Relaxed point defects in Co2ZnGe2 (P-3m1)

Each is one defect in a periodic cell, named by the atoms that it adds and removes. Nearby atoms may have rearranged, and its site needn't be the most stable one. Unless it was free, the lattice is the bulk crystal's, which may come from another functional.

One Co vacancy (Co23Ge24Zn12), relaxed in r2SCAN:
59
Lattice="8.0195 0 -4.7387 -4.0097 6.9451 -4.7387 4.0097 6.9451 4.7387" pbc="T T T"
Ge 4.01 9.26 -6.355
Ge 2.009 5.764 -6.348
Ge 6.016 5.768 -6.35
Co 4.021 4.618 -5.519
Co 2.044 8.118 -5.541
Co 5.981 8.129 -5.541
Zn 8.018 0.099 -4.712
Zn 6.101 3.424 -4.712
Zn 2.007 3.468 -4.736
Zn 0.03 6.944 -4.745
Zn 4.017 6.936 -4.728
Zn 8.006 6.972 -4.745
Zn 1.994 10.416 -4.728
Zn 6.019 10.428 -4.728
Co 4.032 2.314 -3.974
Co -2.016 5.808 -3.974
Co 2.011 5.784 -3.966
Co 6.02 5.763 -3.971
Co -0.024 9.268 -3.971
Co 8.019 9.267 -3.966
Co 6.033 12.749 -3.971
Co 4.01 9.26 -3.942
Ge 5.94 1.112 -3.134
Ge 0.003 4.606 -3.124
Ge 4.01 4.622 -3.133
Ge 8.018 4.717 -3.134
Ge -1.928 8.06 -3.134
Ge 2.008 8.104 -3.139
Ge 6.011 8.105 -3.139
Ge 4.009 11.571 -3.139
Ge 8.026 11.58 -3.133
Ge 3.992 2.324 -1.611
Ge 2.008 5.788 -1.617
Ge 5.992 5.796 -1.609
Ge 10.041 5.798 -1.611
Ge 0.019 9.276 -1.609
Ge 4.01 9.26 -1.59
Ge 8.018 9.262 -1.617
Ge 2.004 12.73 -1.617
Ge 0 2.315 -1.518
Co 2.022 1.141 -0.77
Co 3.994 4.627 -0.781
Co 8.013 4.588 -0.802
Co 0.006 4.653 -0.77
Co 2 8.099 -0.775
Co 6.02 8.1 -0.775
Co 10.002 8.096 -0.77
Co 0.005 11.59 -0.781
Co 4.009 11.581 -0.775
Zn 1.919 3.422 0.027
Zn 4.004 6.945 0.003
Zn 8.003 6.92 -0.007
Zn 2.008 10.422 0.003
Co 1.993 5.768 0.764
Co 6.009 5.784 0.773
Co 4.01 9.26 0.795
Ge 4.002 4.634 1.605
Ge 2.024 8.118 1.614
Ge 5.992 8.112 1.614

One Zn vacancy (Co24Ge24Zn11, net moment 4.3 μB), relaxed in r2SCAN:
59
Lattice="8.0195 0 -4.7387 -4.0097 6.9451 -4.7387 4.0097 6.9451 4.7387" pbc="T T T"
Ge 2.01 5.793 -6.347
Ge 6.007 5.789 -6.347
Ge 4.012 9.253 -6.347
Co 4.013 4.629 -5.486
Co 2.003 8.1 -5.486
Co 6.013 8.106 -5.486
Zn 6.02 3.439 -4.73
Zn 2.005 3.473 -4.739
Zn 4.01 6.945 -4.72
Zn -0.032 6.957 -4.73
Zn 6.041 10.439 -4.73
Co 8.017 2.144 -4.004
Co 4.001 2.295 -3.953
Co 1.993 5.789 -3.962
Co 6.019 5.777 -3.962
Co -2.152 5.875 -4.004
Co -0.013 9.278 -3.953
Co 4.017 9.269 -3.962
Co 8.042 9.262 -3.953
Co 6.164 12.816 -4.004
Ge 5.981 1.172 -3.089
Ge 0.008 4.63 -3.142
Ge 4.008 4.629 -3.124
Ge 8.015 4.637 -3.142
Ge -1.975 8.124 -3.089
Ge 2.005 8.105 -3.124
Ge 6.017 8.101 -3.124
Ge 8.023 11.539 -3.089
Ge 4.006 11.568 -3.142
Ge 4.014 2.322 -1.597
Ge -0.004 2.352 -1.65
Ge 2.003 5.789 -1.615
Ge 6.014 5.785 -1.615
Ge 9.995 5.766 -1.65
Ge 0.004 9.253 -1.597
Ge 4.012 9.261 -1.615
Ge 8.011 9.26 -1.597
Ge 2.039 12.718 -1.65
Co -0.022 4.628 -0.785
Co 4.003 4.621 -0.777
Co 8.033 4.612 -0.785
Co 2.001 8.113 -0.777
Co 6.026 8.101 -0.777
Co 4.019 11.596 -0.785
Co 1.855 1.074 -0.734
Co 10.172 8.015 -0.734
Co 0.002 11.747 -0.734
Zn 1.979 3.451 -0.009
Zn 6.015 3.473 0
Zn 0 6.945 0
Zn 4.01 6.945 -0.019
Zn 8.051 6.933 -0.009
Zn 1.999 10.451 -0.009
Co 2.006 5.784 0.747
Co 6.017 5.79 0.747
Co 4.006 9.261 0.747
Ge 4.007 4.637 1.609
Ge 2.012 8.101 1.609
Ge 6.01 8.097 1.609

One Ge vacancy (Co24Ge23Zn12, net moment 4.7 μB), relaxed in r2SCAN:
59
Lattice="8.0195 0 -4.7387 -4.0097 6.9451 -4.7387 4.0097 6.9451 4.7387" pbc="T T T"
Ge 1.99 5.694 -6.358
Ge 6.009 5.796 -6.36
Co 4.088 9.318 -6.421
Co 3.997 4.666 -5.519
Co 5.955 8.119 -5.485
Zn 3.851 7.074 -4.922
Zn 2.028 10.225 -4.91
Zn 6.004 3.499 -4.77
Zn 0.077 7.004 -4.76
Zn 6.01 10.448 -4.838
Zn 2.023 3.458 -4.715
Zn 8.01 6.961 -4.736
Co 8.02 2.332 -4.004
Co -1.998 5.815 -3.967
Co 2.006 5.79 -3.986
Co 5.979 5.829 -3.986
Co -0.018 9.28 -3.978
Co 4.061 9.289 -3.955
Co 7.993 9.276 -3.981
Co 4.057 2.286 -3.932
Co 6.011 12.785 -3.944
Ge 2.013 8.114 -3.229
Ge 6.102 1.21 -3.078
Ge 0.002 4.646 -3.125
Ge 8.004 4.611 -3.115
Ge 4.003 4.672 -3.143
Ge -2.038 8.132 -3.11
Ge 6.026 8.11 -3.11
Ge 3.994 11.573 -3.12
Ge 8.025 11.576 -3.145
Ge -0.008 2.326 -1.632
Ge 3.921 2.37 -1.618
Ge 2.006 5.829 -1.621
Ge 5.997 5.809 -1.625
Ge 10.036 5.82 -1.608
Ge 0.047 9.254 -1.629
Ge 3.987 9.259 -1.602
Ge 8.02 9.272 -1.604
Ge 2.015 12.729 -1.617
Co 2.03 1.148 -0.773
Co 4.036 4.627 -0.778
Co 7.976 4.594 -0.757
Co -0.003 4.659 -0.774
Co 2.007 8.107 -0.785
Co 6.014 8.109 -0.758
Co 10.01 8.118 -0.781
Co 0.015 11.585 -0.789
Co 4.013 11.601 -0.752
Zn 1.997 3.495 -0.048
Zn 4.007 6.94 0.015
Zn 8.016 6.94 -0.002
Zn 2.006 10.427 0.012
Co 6.025 5.737 0.755
Co 1.989 5.785 0.778
Co 4.013 9.268 0.765
Ge 4.017 4.629 1.599
Ge 1.993 8.116 1.594
Ge 5.996 8.074 1.605
Zn 4.013 6.955 4.701
